Relaxed structures from a DFT study of interstitial O near the interface of amorphous HfO2 on amorphous InGaZnO4

They can include metastable forms and reference structures, such as a clean host or a free molecule. Learned potentials proposed many of the starting structures, and made any amorphous part.

A periodic cell (Ga20Hf40In20O161Zn20, charge -2), relaxed in r2SCAN:
261
Lattice="11 0 0 0 11 0 0 0 26.3517" pbc="T T T"
O 7.967 1.039 0.048
O 6.142 8.377 0.078
In 1.807 9.303 0.23
O 5.277 0.054 0.458
O 4.443 5.707 0.456
Ga 0.904 4.351 0.709
O 3.513 8.253 0.699
O 10.403 5.577 0.829
In 9.616 2.134 0.933
Zn 5.343 1.998 1.014
O 0.287 7.945 1.119
O 7.703 9.76 1.518
Zn 7.081 7.508 1.582
O 7.259 5.417 1.718
In 4.923 9.55 1.826
O 0.827 10.274 1.84
In 1.945 1.028 1.914
O 1.911 5.391 1.938
In 9.773 9.567 1.877
O 0.831 2.845 1.973
Zn 7.379 0.576 2.08
O 3.732 2.118 2.146
Ga 9.078 5.497 2.221
O 6.75 2.385 2.349
In 3.744 6.572 2.283
O 8.883 7.449 2.292
Ga 0.749 6.778 2.48
O 9.377 0.785 2.639
O 9.307 3.639 2.635
Zn 3.002 3.75 2.794
O 5.484 7.739 2.769
O 3.284 10.438 2.82
Zn 6.353 4.156 2.971
O 2.063 7.832 3.148
O 4.606 4.76 3.389
O 5.927 10.84 3.353
O 10.545 5.91 3.607
Ga 1.695 9.625 3.581
Zn 4.322 0.934 3.695
In 0.172 3.823 3.814
Zn 8.291 2.426 3.931
O 10.445 9.261 3.931
O 1.312 0.612 4.086
O 2.079 4.016 4.484
In 9.243 7.566 4.528
In 10.297 0.324 4.649
O 7.797 5.941 4.567
In 5.939 7.172 4.749
O 3.826 6.74 4.754
Ga 6.933 10.359 4.79
O 7.425 8.644 4.922
O 6.845 3.282 5.007
O 10.18 2.583 5.14
O 8.258 0.648 5.202
O 3.851 1.788 5.333
In 3.797 4.71 5.439
O 2.184 9.419 5.411
Ga 3.083 7.906 5.932
Ga 7.353 4.777 5.953
In 2.137 0.647 6.104
Zn 5.545 2.101 6.072
O 6.013 0.054 6.214
O 5.74 5.626 6.3
O 9.977 7.457 6.484
O 0.108 10.749 6.532
O 4.833 8.397 6.572
Zn 0.53 8.712 6.754
Ga 10.7 2.92 6.911
Ga 7.872 0.87 7.096
O 1.916 7.173 7.093
O 0.125 4.685 7.172
O 1.288 2.135 7.367
O 3.444 4.348 7.423
Ga 4.95 10.069 7.355
O 8.363 4.801 7.484
Ga 9.834 5.962 7.512
O 6.603 2.135 7.684
Zn 5.593 6.978 7.724
O 3.27 10.724 7.679
O 9.329 2.024 7.815
Zn 1.827 5.4 7.862
O 8.586 10.388 7.895
In 10.495 0.134 8.569
O 0.781 9.195 8.681
O 7.081 7.346 8.869
O 5.858 10.366 8.873
Zn 2.142 2.219 9.095
In 7.85 3.217 9.072
Ga 4.301 4.419 9.111
O 4.531 6.305 9.158
O 10.356 6.391 9.259
In 7.634 9.255 9.323
Ga 2.545 10.123 9.325
Zn 5.36 1.232 9.408
O 1.358 0.468 9.603
O 3.987 2.663 9.583
O 6.14 4.33 9.918
O 2.382 5.269 9.88
Ga 0.019 8.063 9.879
O 3.688 8.792 9.96
O 6.951 1.778 10.401
Ga 3.183 7.015 10.374
O 9.777 0.676 10.451
In 6.341 6.314 10.543
O 9.42 8.75 10.454
O 3.888 0.282 10.598
O 9.155 3.785 10.602
Ga 9.684 5.526 10.752
O 1.546 2.607 10.97
O 1.45 7.663 10.98
Ga 4.824 9.807 11.181
O 6.707 9.614 11.258
Zn 0.539 0.776 11.375
Ga 1.694 4.372 11.407
O 8.209 6.316 11.527
In 8.068 0.435 11.586
O 4.585 6.739 11.731
In 3.547 1.945 11.901
Zn 6.441 3.023 11.917
O 0.081 5.143 11.913
O 3.347 4.087 12.236
In 8.701 8.284 12.426
O 1.053 10.087 12.545
In 9.672 3.2 12.636
O 5.422 1.537 12.833
Ga 1.208 8.274 12.793
O 4.225 9.509 12.905
O 10.805 1.554 13.046
O 7.935 2.068 12.978
Ga 4.347 5.391 12.971
O 8.808 10.206 13.074
O 6.062 4.553 13.178
O 10.527 7.532 13.245
O 2.141 6.742 13.452
O 2.536 1.279 13.587
O 7.132 7.637 13.59
Zn 7.563 5.808 13.681
Zn 10.522 10.642 13.662
Zn 5.555 8.524 13.778
O 0.956 3.915 13.884
O 9.242 4.811 13.913
Zn 2.873 10.408 14.02
Hf 0.273 5.779 14.136
Hf 6.57 1.42 14.579
Hf 1.09 2.123 14.633
O 4.288 5.695 14.789
O 1.73 8.839 14.847
Hf 3.008 7.301 15.346
O 8.066 0.336 15.425
O 4.886 2.447 15.403
O 0.167 0.222 15.476
O 7.361 3.075 15.463
Hf 5.657 4.332 15.528
O 4.74 8.366 15.533
O 10.132 2.686 15.584
O 1.635 5.851 15.811
O 5.56 10.984 15.791
O 7.188 5.602 15.858
O 10.167 5.999 15.902
Hf 8.96 4.364 16.064
O 2.836 10.844 16.063
O 2.245 2.553 16.253
Hf 9.479 1.02 16.467
Hf 1.174 9.785 16.739
Hf 4.17 1.163 16.767
O 7.503 8.014 16.912
Hf 5.921 9.279 16.991
O 2.361 7.947 17.247
O 10.701 8.235 17.176
Hf 0.542 6.411 17.413
O 5.31 4.518 17.455
O 10.909 4.21 17.567
O 10.173 10.588 17.777
Hf 1.729 3.348 17.954
O 8.285 4.627 17.958
Hf 6.727 6.218 18.039
O 5.808 1.627 18.096
O 5.155 7.671 18.092
Hf 8.944 8.757 18.159
O 9.148 1.934 18.283
O 7.417 10.177 18.346
O 4.7 10.262 18.428
O 3.41 2.284 18.53
O 1.972 10.321 18.489
O 2.119 5.281 18.604
O 0.824 1.907 18.974
Hf 3.461 8.597 19.039
Hf 5.27 3.349 19.195
Hf 9.745 3.728 19.2
O 8.134 7.195 19.224
O 10.567 6.135 19.294
Hf 6.315 0.404 19.725
Hf 9.897 0.476 19.657
O 5.848 5.402 19.732
O 1.634 7.834 19.784
Hf 2.571 0.788 19.874
O 9.979 9.155 19.954
O 6.856 2.572 20.235
Hf 1.359 5.847 20.404
O 4.593 1.276 20.514
O 8.635 4.753 20.498
O 0.444 4.064 20.646
O 8.189 0.125 20.72
O 4.244 7.665 20.701
O 3.015 9.944 20.688
O 0.572 0.206 20.823
O 9.681 2.25 20.782
O 4.181 3.874 20.817
Hf 9.244 6.613 20.899
Hf 0.752 9.138 21.127
O 2.304 2.063 21.48
O 6.038 9.962 21.458
Hf 4.714 5.773 21.557
Hf 7.613 3.589 21.81
O 0.122 7.039 21.773
Hf 0.391 2.336 21.88
O 7.971 7.825 21.862
O 2.558 5.939 21.998
O 6.537 5.238 22.288
Hf 4.239 9.224 22.285
Hf 7.949 9.794 22.32
Hf 4.182 2.369 22.355
O 2.11 8.685 22.643
O 10.129 9.541 22.591
O 8.944 5.55 22.844
O 4.048 0.228 22.88
O 6.225 2.464 22.922
O 5.143 7.401 23.108
O 4.195 4.318 23.231
O 8.799 2.879 23.305
O 0.612 0.868 23.474
O 0.46 3.46 23.534
Hf 1.577 6.956 23.471
Hf 7.274 6.744 23.571
O 8.56 0.139 23.955
O 7.309 8.804 24.069
O 3.33 2.145 24.34
Hf 9.717 4.442 24.399
Hf 10.426 10.443 24.385
O 4.014 9.263 24.545
O 6.173 0.331 24.569
Hf 7.378 2.001 24.6
O 0.12 6.04 24.596
O 2.986 6.345 24.727
Hf 4.178 0.247 24.889
O 5.94 5.837 24.899
O 0.655 8.642 24.901
Hf 1.247 2.064 25.009
Hf 4.044 4.337 25.188
O 8.538 6.388 25.229
Hf 4.624 7.404 25.353
O 8.252 3.641 25.629
O 5.616 3.068 25.76
Hf 7.308 10.023 25.772
O 10.86 0.788 25.948
O 10.773 3.311 25.928
Hf 10.2 7.301 25.871
O 9.342 9.266 25.89
O 2.284 3.714 25.997
O 2.435 0.384 26.112
Zn 6.832 4.81 26.296

A periodic cell (Ga20Hf40In20O161Zn20, charge +2, net moment 2 μB), relaxed in r2SCAN:
261
Lattice="11 0 0 0 11 0 0 0 26.3517" pbc="T T T"
O 7.821 0.999 0.117
O 6.034 8.39 0.141
In 1.714 9.306 0.211
O 4.358 5.711 0.45
O 5.181 0.081 0.456
Ga 0.852 4.355 0.727
O 3.417 8.26 0.68
In 9.493 2.204 0.886
O 10.346 5.597 0.899
Zn 5.191 2.036 0.977
O 0.207 7.965 1.122
Zn 6.949 7.457 1.599
O 7.581 9.804 1.587
O 7.163 5.409 1.721
In 4.823 9.549 1.797
In 9.713 9.595 1.84
In 1.871 1.054 1.885
O 0.773 10.29 1.851
Zn 7.227 0.619 2.016
O 0.749 2.855 1.991
O 1.823 5.374 2.004
O 3.651 2.153 2.179
In 3.64 6.584 2.238
O 8.766 7.488 2.241
O 6.656 2.418 2.286
Ga 8.983 5.523 2.26
Ga 0.659 6.796 2.48
O 9.236 0.841 2.611
O 9.227 3.672 2.66
O 5.359 7.754 2.793
O 3.245 10.454 2.842
Zn 2.929 3.768 2.884
Zn 6.219 4.176 2.962
O 1.999 7.834 3.146
O 5.899 10.926 3.347
O 4.51 4.833 3.449
O 10.442 5.969 3.634
Ga 1.666 9.627 3.572
Zn 4.24 0.958 3.694
In 0.114 3.878 3.791
Zn 8.221 2.433 3.872
O 10.319 9.307 3.902
O 1.268 0.613 4.079
O 7.7 6.01 4.492
In 9.139 7.634 4.513
In 10.239 0.379 4.576
O 1.997 3.989 4.586
In 5.809 7.199 4.756
Ga 6.886 10.406 4.795
O 3.696 6.78 4.917
O 6.79 3.293 4.951
O 7.312 8.677 4.957
O 8.212 0.701 5.191
O 10.222 2.619 5.168
O 3.777 1.767 5.367
O 2.108 9.424 5.437
In 3.684 4.762 5.534
Ga 7.315 4.816 5.846
Zn 5.473 2.167 6.045
In 2.074 0.633 6.078
Ga 3.029 7.971 6.098
O 6.011 0.104 6.269
O 5.685 5.584 6.275
O 9.952 7.545 6.463
O 0.022 10.758 6.465
O 4.808 8.442 6.655
Zn 0.453 8.804 6.73
Ga 10.69 3.036 6.914
Ga 7.809 0.983 7.055
O 0.15 4.755 7.327
O 8.422 4.854 7.316
O 1.87 7.39 7.381
Ga 4.94 10.121 7.392
Ga 9.837 6.073 7.513
O 1.061 1.921 7.61
O 3.347 4.419 7.553
O 6.532 2.247 7.66
O 9.252 2.154 7.746
Zn 5.63 6.94 7.681
O 3.234 10.749 7.679
Zn 1.81 5.554 8.048
O 8.555 10.583 7.989
In 10.486 0.389 8.419
O 7.295 7.181 8.608
O 0.71 9.531 8.766
In 7.866 3.473 8.892
O 5.881 10.378 8.94
In 7.793 9.08 9.11
Zn 2.12 2.249 9.161
Ga 4.269 4.501 9.237
O 4.576 6.407 9.176
Ga 2.471 10.001 9.221
O 10.372 6.613 9.253
Zn 5.564 1.405 9.381
O 4.018 2.645 9.563
Ga 0.056 8.254 9.949
O 3.746 8.88 9.915
O 6.176 4.465 9.969
O 2.474 5.329 10.049
O 2.254 0.447 10.275
O 7.218 1.963 10.253
O 10.161 0.914 10.38
Ga 3.237 7.093 10.439
O 9.136 3.929 10.521
In 6.401 6.58 10.525
O 9.465 8.99 10.493
Ga 9.737 5.654 10.717
Ga 5.189 9.801 10.71
O 6.721 8.761 10.93
O 1.457 2.696 10.973
O 1.513 7.854 10.999
O 5.131 0.566 11.232
In 8.362 0.644 11.306
Zn 0.722 0.635 11.508
O 8.279 6.396 11.539
In 3.495 1.778 11.607
Ga 1.808 4.374 11.609
Zn 6.792 3.338 11.673
O 4.579 6.736 11.755
O 0.096 5.195 11.867
O 3.608 3.912 12.126
In 9.92 3.231 12.416
In 8.74 8.419 12.417
O 4.771 9.328 12.624
O 0.534 10.007 12.597
O 8.018 2.154 12.849
Ga 4.497 5.311 12.868
Ga 1.186 8.335 12.883
O 3.486 9.448 12.896
O 8.318 10.482 12.972
O 6.229 4.543 13.097
O 10.918 1.595 13.178
O 10.522 7.5 13.265
O 2.862 1.069 13.48
O 2.105 6.81 13.528
O 1.32 4.001 13.559
Zn 7.812 5.795 13.617
O 7.418 7.637 13.746
O 9.44 4.622 13.935
Zn 10.447 10.731 13.934
Hf 0.288 5.749 14.102
Zn 6.117 8.873 14.113
Hf 1.509 2.217 14.428
Hf 7.628 0.964 14.598
Zn 3.061 10.453 14.605
O 4.301 5.564 14.704
O 1.809 8.912 14.973
O 5.832 2.203 15.082
Hf 5.716 4.236 15.299
O 4.669 8.333 15.336
O 6.535 10.424 15.303
O 9.257 0.015 15.379
Hf 3.016 7.167 15.374
O 7.327 5.267 15.625
O 0.909 0.373 15.661
O 8.566 2.405 15.751
O 2.913 2.766 15.85
O 10.213 6.055 15.842
O 0.204 2.901 15.865
O 1.655 5.643 15.864
Hf 9.148 4.348 16.156
O 4.045 10.809 16.231
Hf 4.537 1.642 16.615
Hf 10.188 1.294 16.664
Hf 1.046 9.64 16.843
Hf 5.647 9.27 16.877
O 7.324 8.136 17.018
O 5.281 4.053 17.201
O 2.236 7.822 17.234
O 10.601 8.213 17.213
Hf 1.733 3.44 17.442
Hf 0.515 6.403 17.451
O 10.792 4.35 17.64
O 4.912 7.487 17.846
O 8.23 4.736 17.919
O 10.366 10.606 17.878
O 5.816 1.453 18.093
Hf 6.686 6.245 18.095
Hf 8.88 8.808 18.198
O 9.274 2.034 18.334
O 3.398 2.401 18.338
O 2.234 10.269 18.271
O 0.962 1.892 18.402
O 2.015 5.196 18.583
O 7.837 10.474 18.636
O 5.036 9.903 18.747
Hf 3.42 8.509 19.044
Hf 5.18 3.293 19.195
O 7.986 7.231 19.24
Hf 9.707 3.864 19.307
O 10.486 6.123 19.336
Hf 2.462 0.858 19.644
O 5.698 5.347 19.573
Hf 9.513 0.496 19.672
O 1.543 7.815 19.757
Hf 6.199 0.263 19.861
O 9.855 8.902 20.034
O 6.774 2.562 20.215
O 4.468 1.308 20.399
Hf 1.284 5.793 20.401
O 8.503 4.846 20.525
O 0.385 0.231 20.581
O 2.845 9.977 20.632
O 0.353 4.021 20.677
O 4.161 7.631 20.696
O 9.552 2.287 20.809
O 4.094 3.874 20.804
Hf 9.18 6.736 20.924
O 8.015 0.211 21.014
Hf 0.677 9.17 21.09
O 2.176 2.023 21.342
O 5.906 9.931 21.537
Hf 4.582 5.751 21.596
Hf 7.514 3.568 21.778
O 0.065 7.018 21.797
Hf 0.288 2.259 21.871
O 7.83 7.836 21.902
O 2.464 5.942 22.007
O 6.427 5.229 22.245
Hf 4.036 2.359 22.309
Hf 4.075 9.232 22.271
Hf 7.822 9.784 22.446
O 1.987 8.701 22.632
O 10.009 9.575 22.599
O 3.931 0.238 22.844
O 6.089 2.449 22.901
O 8.862 5.587 22.874
O 5.012 7.39 23.119
O 4.076 4.311 23.214
O 8.634 2.889 23.335
O 0.538 0.825 23.455
O 0.337 3.414 23.517
Hf 1.453 6.966 23.472
Hf 7.179 6.699 23.565
O 8.451 0.097 24.082
O 7.203 8.732 24.159
O 3.198 2.14 24.29
Hf 9.625 4.422 24.394
Hf 10.352 10.429 24.405
O 6.067 0.29 24.542
O 3.896 9.274 24.531
Hf 7.207 2.006 24.592
O 0.019 6.031 24.623
O 2.891 6.35 24.73
Hf 4.064 0.256 24.855
O 5.834 5.808 24.888
O 0.534 8.635 24.906
Hf 1.149 2.083 24.994
Hf 3.957 4.353 25.176
O 8.425 6.303 25.288
Hf 4.526 7.41 25.322
O 5.526 3.041 25.705
O 8.204 3.551 25.709
Hf 7.204 10.013 25.777
O 10.741 0.827 25.941
O 10.72 3.363 25.931
Hf 10.086 7.267 25.909
O 2.227 3.692 26.019
O 9.241 9.257 25.97
O 2.339 0.393 26.107
Zn 6.828 4.842 26.258

A periodic cell (Ga20Hf40In20O161Zn20), relaxed in r2SCAN:
261
Lattice="11 0 0 0 11 0 0 0 26.3517" pbc="T T T"
O 7.832 1.047 0.061
O 6.023 8.394 0.115
In 1.716 9.313 0.225
O 4.362 5.708 0.441
O 5.172 0.076 0.45
Ga 0.847 4.349 0.722
O 3.42 8.263 0.678
In 9.485 2.184 0.884
O 10.351 5.596 0.895
Zn 5.23 2.015 0.991
O 0.214 7.961 1.117
O 7.607 9.774 1.541
Zn 6.983 7.521 1.599
O 7.171 5.44 1.708
In 4.837 9.56 1.815
O 0.744 10.297 1.84
In 1.873 1.046 1.895
In 9.691 9.584 1.854
O 0.759 2.855 1.988
O 1.834 5.374 1.983
Zn 7.259 0.593 2.072
O 3.655 2.148 2.178
In 3.64 6.594 2.227
O 6.631 2.42 2.332
Ga 8.981 5.521 2.264
O 8.799 7.472 2.286
Ga 0.655 6.78 2.473
O 9.263 0.855 2.627
O 9.223 3.668 2.655
O 5.364 7.749 2.785
O 3.207 10.446 2.818
Zn 2.933 3.767 2.874
Zn 6.194 4.194 2.898
O 1.989 7.828 3.142
O 4.505 4.854 3.441
O 5.846 10.858 3.397
O 10.466 5.943 3.645
Ga 1.629 9.619 3.574
Zn 4.232 0.941 3.697
Zn 8.156 2.433 3.836
In 0.11 3.858 3.792
O 10.352 9.306 3.915
O 1.258 0.614 4.085
O 7.714 5.989 4.496
In 9.154 7.621 4.513
In 10.223 0.391 4.582
O 2.002 3.994 4.575
In 5.822 7.184 4.741
Ga 6.858 10.383 4.827
O 3.705 6.794 4.923
O 6.788 3.267 5.001
O 7.323 8.657 4.974
O 8.195 0.681 5.203
O 10.232 2.615 5.186
O 3.77 1.746 5.376
O 2.102 9.421 5.438
In 3.686 4.772 5.525
Ga 7.315 4.802 5.851
In 2.068 0.623 6.083
Zn 5.457 2.155 6.069
Ga 3.04 7.983 6.108
O 6.015 0.087 6.321
O 5.69 5.591 6.272
O 9.961 7.532 6.461
O 0.012 10.75 6.47
O 4.809 8.454 6.67
Zn 0.453 8.796 6.739
Ga 10.686 3.032 6.928
Ga 7.787 0.974 7.066
O 8.408 4.867 7.335
O 0.138 4.752 7.353
O 1.87 7.382 7.374
O 3.343 4.397 7.536
Ga 9.829 6.077 7.532
Ga 4.933 10.114 7.454
O 1.055 1.916 7.619
O 6.516 2.241 7.685
Zn 5.647 6.951 7.677
O 3.216 10.742 7.687
O 9.241 2.153 7.75
Zn 1.814 5.545 8.041
O 8.534 10.583 8.021
In 10.473 0.379 8.418
O 7.289 7.21 8.636
O 0.691 9.524 8.779
In 7.854 3.468 8.896
O 5.851 10.378 9.01
O 4.563 6.388 9.133
Zn 2.118 2.239 9.17
Ga 4.266 4.492 9.229
In 7.735 9.118 9.183
Ga 2.457 9.988 9.234
O 10.348 6.628 9.268
Zn 5.552 1.377 9.425
O 4.013 2.643 9.572
O 3.75 8.861 9.863
O 6.178 4.466 9.971
O 2.463 5.307 10.032
Ga 0.038 8.265 9.99
O 2.245 0.448 10.273
O 7.215 1.963 10.261
O 10.163 0.927 10.373
Ga 3.238 7.082 10.404
O 9.112 3.942 10.539
In 6.395 6.583 10.535
O 9.444 9.001 10.527
Ga 9.715 5.667 10.729
Ga 5.106 9.778 10.866
O 1.43 2.693 10.976
O 1.527 7.84 10.977
O 6.679 8.751 10.991
O 5.123 0.58 11.281
In 8.372 0.655 11.304
Zn 0.713 0.644 11.516
In 3.479 1.766 11.63
Ga 1.792 4.372 11.606
O 8.274 6.414 11.573
Zn 6.793 3.349 11.673
O 4.567 6.618 11.691
O 0.085 5.208 11.866
O 3.575 3.891 12.148
In 9.909 3.256 12.44
In 8.789 8.432 12.482
O 4.582 9.091 12.559
O 0.507 10.017 12.58
O 8.01 2.168 12.847
O 3.197 9.52 12.801
Ga 4.47 5.281 12.887
Ga 1.408 8.428 12.868
O 8.318 10.503 12.968
O 6.225 4.543 13.112
O 10.892 1.608 13.196
O 10.616 7.559 13.254
O 2.871 1.171 13.527
O 2.143 6.783 13.537
O 1.282 4.019 13.569
Zn 7.786 5.839 13.64
O 7.418 7.691 13.796
O 9.426 4.66 13.943
Zn 5.962 8.843 13.932
Zn 10.461 10.726 13.95
Hf 0.289 5.812 14.086
Hf 1.478 2.243 14.441
Zn 3.135 10.446 14.501
Hf 7.603 0.939 14.567
O 4.311 5.538 14.725
O 1.81 8.902 15.009
O 5.811 2.191 15.073
O 6.497 10.397 15.224
Hf 5.742 4.225 15.298
O 4.668 8.305 15.332
Hf 3.017 7.154 15.38
O 9.219 10.989 15.374
O 0.866 0.383 15.658
O 8.539 2.403 15.728
O 7.335 5.28 15.651
O 10.219 6.071 15.849
O 2.876 2.77 15.882
O 0.157 2.907 15.896
O 1.654 5.65 15.878
Hf 9.178 4.343 16.15
O 4.029 10.807 16.184
Hf 10.142 1.277 16.639
Hf 4.511 1.635 16.598
Hf 5.673 9.257 16.808
Hf 1.074 9.654 16.832
O 7.35 8.141 17.006
O 5.283 4.037 17.196
O 10.624 8.23 17.214
O 2.26 7.821 17.255
Hf 1.723 3.44 17.474
Hf 0.53 6.418 17.455
O 10.806 4.373 17.654
O 4.941 7.468 17.832
O 8.252 4.722 17.917
O 10.377 10.615 17.874
O 5.808 1.443 18.07
Hf 6.702 6.242 18.077
Hf 8.896 8.811 18.19
O 9.274 2.039 18.324
O 3.401 2.396 18.346
O 2.26 10.288 18.264
O 0.96 1.917 18.471
O 2.031 5.199 18.596
O 7.86 10.483 18.618
O 5.066 9.892 18.701
Hf 3.451 8.511 19.026
Hf 5.192 3.284 19.184
O 8.001 7.229 19.23
Hf 9.716 3.861 19.305
O 10.497 6.138 19.34
O 5.722 5.335 19.558
Hf 9.538 0.498 19.664
Hf 2.478 0.861 19.652
Hf 6.213 0.254 19.833
O 1.56 7.823 19.756
O 9.867 8.91 20.025
O 6.796 2.558 20.191
O 4.489 1.305 20.393
Hf 1.294 5.806 20.405
O 8.517 4.841 20.528
O 0.406 0.222 20.584
O 2.878 9.976 20.622
O 0.359 4.037 20.689
O 4.18 7.623 20.679
O 9.576 2.281 20.8
O 4.12 3.871 20.803
Hf 9.188 6.733 20.924
O 8.03 0.208 20.993
Hf 0.687 9.169 21.086
O 2.193 2.029 21.346
O 5.918 9.931 21.514
Hf 4.596 5.75 21.593
Hf 7.509 3.561 21.772
O 0.076 7.023 21.797
Hf 0.305 2.266 21.871
O 7.837 7.841 21.89
O 2.479 5.948 22.006
O 6.441 5.234 22.24
Hf 4.058 2.357 22.314
Hf 4.089 9.238 22.266
Hf 7.834 9.791 22.438
O 2.004 8.705 22.62
O 10.03 9.563 22.585
O 3.95 0.239 22.84
O 6.096 2.449 22.881
O 8.875 5.606 22.871
O 5.021 7.396 23.107
O 4.087 4.312 23.215
O 8.647 2.894 23.318
O 0.552 0.829 23.444
O 0.347 3.416 23.517
Hf 1.468 6.976 23.478
Hf 7.189 6.718 23.564
O 8.472 0.098 24.044
O 7.209 8.746 24.146
O 3.209 2.135 24.287
Hf 9.63 4.429 24.384
Hf 10.358 10.426 24.395
O 6.079 0.299 24.541
O 3.901 9.277 24.519
Hf 7.23 2.011 24.606
O 0.033 6.028 24.616
O 2.897 6.352 24.726
Hf 4.081 0.256 24.861
O 5.84 5.819 24.876
O 0.564 8.628 24.896
Hf 1.156 2.074 24.994
Hf 3.966 4.351 25.181
O 8.437 6.334 25.277
Hf 4.537 7.421 25.322
O 5.526 3.04 25.708
O 8.196 3.601 25.675
Hf 7.226 10.028 25.797
O 10.754 0.817 25.924
O 10.711 3.349 25.929
Hf 10.106 7.275 25.898
O 9.266 9.253 25.926
O 2.222 3.696 26.004
O 2.345 0.395 26.104
Zn 6.834 4.878 26.256
